Relaxed structures: I4/mcm Cr5B3(112) on Fd-3m LiGa(111)

2 cells of Cr5B3(112) on 6 of LiGa(111), with [1-10] along [1-21]; the film is strained by +4.5% and −1.6% in the plane and −0.3% along its normal. The learned potential PET-MAD placed the film on the substrate, for up to three pairs of terminations. DFT then relaxed up to 6 Å on each side of the interface, with the rest of the substrate held and the rest of the film rigid, and the same atoms of each slab alone.

The strained slab of I4/mcm Cr5B3(112) alone (48 B and 80 Cr atoms), relaxed in r2SCAN+rVV10:
128
Lattice="0 7.5188 0 -13.023 0 0 0 0 25.6" pbc="T T F"
B -7.535 1.561 7.126
B -1.023 1.561 7.126
B -7.535 3.254 7.126
B -1.023 3.254 7.126
Cr -9.485 2.407 7.294
Cr -2.973 2.407 7.294
B -10.717 0.62 7.364
B -4.206 0.62 7.364
Cr -12.015 2.407 7.427
Cr -5.504 2.407 7.427
B -10.717 4.194 7.364
B -4.206 4.194 7.364
B -7.003 6.167 7.849
B -0.491 6.167 7.849
Cr -8.681 4.849 8.036
Cr -2.17 4.849 8.036
Cr -8.682 7.484 8.036
Cr -2.17 7.484 8.036
Cr -11.172 6.167 8.227
Cr -4.66 6.167 8.227
Cr -12.74 0.505 8.436
Cr -6.228 0.505 8.436
Cr -12.74 4.31 8.436
Cr -6.228 4.31 8.436
Cr -7.898 2.407 9.098
Cr -1.387 2.407 9.098
Cr -10.398 1.141 9.361
Cr -3.886 1.141 9.361
Cr -10.398 3.674 9.361
Cr -3.886 3.674 9.361
B -12.203 2.407 9.457
B -5.692 2.407 9.457
Cr -7.134 6.167 10.012
Cr -0.622 6.167 10.012
B -8.358 0.508 10.145
B -1.847 0.508 10.145
B -8.358 4.306 10.145
B -1.847 4.306 10.145
B -11.632 5.281 10.108
B -5.12 5.281 10.108
B -11.632 7.053 10.108
B -5.12 7.053 10.108
Cr -9.603 6.167 10.269
Cr -3.092 6.167 10.269
B -11.084 2.407 10.886
B -4.572 2.407 10.886
Cr -12.827 1.093 10.985
Cr -6.315 1.093 10.985
Cr -12.827 3.721 10.985
Cr -6.315 3.721 10.985
Cr -8.825 2.407 11.255
Cr -2.314 2.407 11.255
Cr -10.41 0.52 11.654
Cr -3.899 0.52 11.654
Cr -10.411 4.294 11.655
Cr -3.899 4.294 11.655
Cr -11.967 6.166 12.057
Cr -5.456 6.166 12.057
Cr -7.998 4.879 12.257
Cr -1.487 4.879 12.257
Cr -7.997 7.455 12.258
Cr -1.486 7.455 12.258
B -9.754 6.166 12.43
B -3.243 6.166 12.43
Cr -11.197 2.406 13.001
Cr -4.686 2.406 13.001
B -12.443 0.53 13.142
B -5.931 0.53 13.142
B -9.188 1.516 13.143
B -2.677 1.516 13.143
B -9.188 3.299 13.144
B -2.677 3.299 13.144
B -12.444 4.285 13.142
B -5.933 4.285 13.142
Cr -7.18 2.407 13.283
Cr -0.668 2.407 13.283
B -8.637 6.167 13.834
B -2.126 6.167 13.834
Cr -10.4 4.876 14.015
Cr -3.889 4.876 14.015
Cr -10.399 7.456 14.015
Cr -3.888 7.456 14.015
Cr -12.944 6.167 14.21
Cr -6.433 6.167 14.21
Cr -7.987 0.535 14.642
Cr -1.476 0.535 14.642
Cr -7.989 4.282 14.644
Cr -1.477 4.282 14.644
Cr -9.595 2.408 15.072
Cr -3.084 2.408 15.072
Cr -12.088 1.141 15.283
Cr -5.576 1.141 15.283
Cr -12.089 3.676 15.282
Cr -5.577 3.676 15.282
B -7.332 2.408 15.447
B -0.82 2.408 15.447
Cr -8.794 6.169 15.949
Cr -2.283 6.169 15.949
B -10.045 0.519 16.117
B -3.534 0.519 16.117
B -10.043 4.296 16.113
B -3.531 4.296 16.113
B -6.785 5.277 16.119
B -0.273 5.277 16.119
B -6.784 7.059 16.118
B -0.272 7.059 16.118
Cr -11.314 6.167 16.253
Cr -4.802 6.167 16.253
Cr -7.995 1.08 16.962
Cr -1.484 1.08 16.962
B -12.776 2.408 16.998
B -6.264 2.408 16.998
Cr -7.992 3.735 16.963
Cr -1.481 3.735 16.963
Cr -10.508 2.411 17.175
Cr -3.997 2.411 17.175
Cr -11.957 0.503 17.566
Cr -5.445 0.503 17.566
Cr -11.956 4.313 17.568
Cr -5.445 4.313 17.568
Cr -7.145 6.172 17.948
Cr -0.634 6.172 17.948
Cr -9.656 5.078 18.062
Cr -3.145 5.078 18.062
Cr -9.658 7.261 18.065
Cr -3.147 7.261 18.065
B -11.501 6.168 18.442
B -4.99 6.168 18.442
